Relaxed structures: V6IrAu

In V6IrAu, a fraction x of the V atoms was replaced by Nb. Every composition used one cell of 8 atoms with 6 of these sites, and the atoms and the lattice relaxed.

V6IrAu (Pm-3), relaxed in PBEsol (our DFT code):
{"group": "Pm-3", "cell": {"a": 4.766}, "sites": [["Au", "1b", 0.5, 0.5, 0.5], ["Ir", "1a", 0, 0, 0], ["V", "6f", 0, 0.5, 0.2436]]}

V6IrAu (Pm-3), relaxed in SOGGA (VASP):
{"group": "Pm-3", "cell": {"a": 4.756}, "sites": [["Au", "1b", 0.5, 0.5, 0.5], ["Ir", "1a", 0, 0, 0], ["V", "6f", 0, 0.5, 0.2442]]}

V6IrAu (Pm-3), relaxed in r2SCAN+SOC (our DFT code):
{"group": "Pm-3", "cell": {"a": 4.792}, "sites": [["Au", "1b", 0.5, 0.5, 0.5], ["Ir", "1a", 0, 0, 0], ["V", "6f", 0, 0.5, 0.2439]]}

V6IrAu (Pm-3), relaxed in HSE06 (our DFT code):
{"group": "Pm-3", "cell": {"a": 4.775}, "sites": [["Au", "1b", 0.5, 0.5, 0.5], ["Ir", "1a", 0, 0, 0], ["V", "6f", 0, 0.5, 0.2428]]}

NbV5IrAu (Pmm2), relaxed in PBEsol (our DFT code):
{"group": "Pmm2", "cell": {"a": 4.828, "b": 4.834, "c": 4.852}, "sites": [["Au", "1d", 0.5, 0.5, 0.4924], ["Ir", "1a", 0, 0, 0.0064], ["Nb", "1c", 0.5, 0, 0.756], ["V", "1c", 0.5, 0, 0.2458], ["V", "2f", 0.2408, 0.5, 0.0026], ["V", "2g", 0, 0.2452, 0.4971]]}

NbV5IrAu (Pmm2), relaxed in SOGGA (VASP):
{"group": "Pmm2", "cell": {"a": 4.817, "b": 4.822, "c": 4.841}, "sites": [["Au", "1d", 0.5, 0.5, 0.4925], ["Ir", "1a", 0, 0, 0.0061], ["Nb", "1c", 0.5, 0, 0.7557], ["V", "1c", 0.5, 0, 0.2462], ["V", "2f", 0.2419, 0.5, 0.0025], ["V", "2g", 0, 0.2458, 0.4972]]}

Nb3V3IrAu (R3), relaxed in PBEsol (our DFT code):
{"group": "R3", "cell": {"a": 7.019, "c": 8.615}, "sites": [["Au", "3a", 0, 0, 0.4947], ["Ir", "3a", 0, 0, 0.004], ["Nb", "9b", 0.0047, 0.2547, 0.7522], ["V", "9b", 0.0883, 0.6687, 0.9148]]}

Nb3V3IrAu (R3), relaxed in SOGGA (VASP):
{"group": "R3", "cell": {"a": 7.0, "c": 8.591}, "sites": [["Au", "3a", 0, 0, 0.4949], ["Ir", "3a", 0, 0, 0.0039], ["Nb", "9b", 0.0044, 0.2545, 0.7521], ["V", "9b", 0.0881, 0.6685, 0.915]]}

Nb3V3IrAu (R3), relaxed in r2SCAN+SOC (our DFT code):
{"group": "R3", "cell": {"a": 7.063, "c": 8.672}, "sites": [["Au", "3a", 0, 0, 0.495], ["Ir", "3a", 0, 0, 0.0038], ["Nb", "9b", 0.0043, 0.2549, 0.7521], ["V", "9b", 0.0886, 0.6685, 0.915]]}

Nb3V3IrAu (R3), relaxed in HSE06 (our DFT code):
{"group": "R3", "cell": {"a": 7.041, "c": 8.647}, "sites": [["Au", "3a", 0, 0, 0.4945], ["Ir", "3a", 0, 0, 0.0048], ["Nb", "9b", 0.0031, 0.254, 0.7518], ["V", "9b", 0.0883, 0.6692, 0.9151]]}

Nb5VIrAu (Pmm2), relaxed in PBEsol (our DFT code):
{"group": "Pmm2", "cell": {"a": 5.099, "b": 5.102, "c": 5.062}, "sites": [["Au", "1d", 0.5, 0.5, 0.4961], ["Ir", "1a", 0, 0, 0.0024], ["Nb", "1b", 0, 0.5, 0.758], ["Nb", "2e", 0.2443, 0, 0.4967], ["Nb", "2h", 0.5, 0.246, 0.0021], ["V", "1b", 0, 0.5, 0.2458]]}

Nb5VIrAu (Pmm2), relaxed in SOGGA (VASP):
{"group": "Pmm2", "cell": {"a": 5.083, "b": 5.086, "c": 5.047}, "sites": [["Au", "1d", 0.5, 0.5, 0.4962], ["Ir", "1a", 0, 0, 0.0023], ["Nb", "1b", 0, 0.5, 0.7575], ["Nb", "2e", 0.2445, 0, 0.4968], ["Nb", "2h", 0.5, 0.2462, 0.0021], ["V", "1b", 0, 0.5, 0.2461]]}

Nb6IrAu (Pm-3), relaxed in r2SCAN (our DFT code):
{"group": "Pm-3", "cell": {"a": 5.18}, "sites": [["Au", "1b", 0.5, 0.5, 0.5], ["Ir", "1a", 0, 0, 0], ["Nb", "6f", 0, 0.5, 0.2452]]}

Nb6IrAu (Pm-3), relaxed in PBEsol (our DFT code):
{"group": "Pm-3", "cell": {"a": 5.142}, "sites": [["Au", "1b", 0.5, 0.5, 0.5], ["Ir", "1a", 0, 0, 0], ["Nb", "6f", 0, 0.5, 0.2449]]}

Nb6IrAu (Pm-3), relaxed in SOGGA (VASP):
{"group": "Pm-3", "cell": {"a": 5.125}, "sites": [["Au", "1b", 0.5, 0.5, 0.5], ["Ir", "1a", 0, 0, 0], ["Nb", "6f", 0, 0.5, 0.2451]]}

Nb6IrAu (Pm-3), relaxed in r2SCAN+SOC (our DFT code):
{"group": "Pm-3", "cell": {"a": 5.178}, "sites": [["Au", "1b", 0.5, 0.5, 0.5], ["Ir", "1a", 0, 0, 0], ["Nb", "6f", 0, 0.5, 0.2454]]}

Nb6IrAu (Pm-3), relaxed in HSE06 (our DFT code):
{"group": "Pm-3", "cell": {"a": 5.16}, "sites": [["Au", "1b", 0.5, 0.5, 0.5], ["Ir", "1a", 0, 0, 0], ["Nb", "6f", 0, 0.5, 0.2453]]}
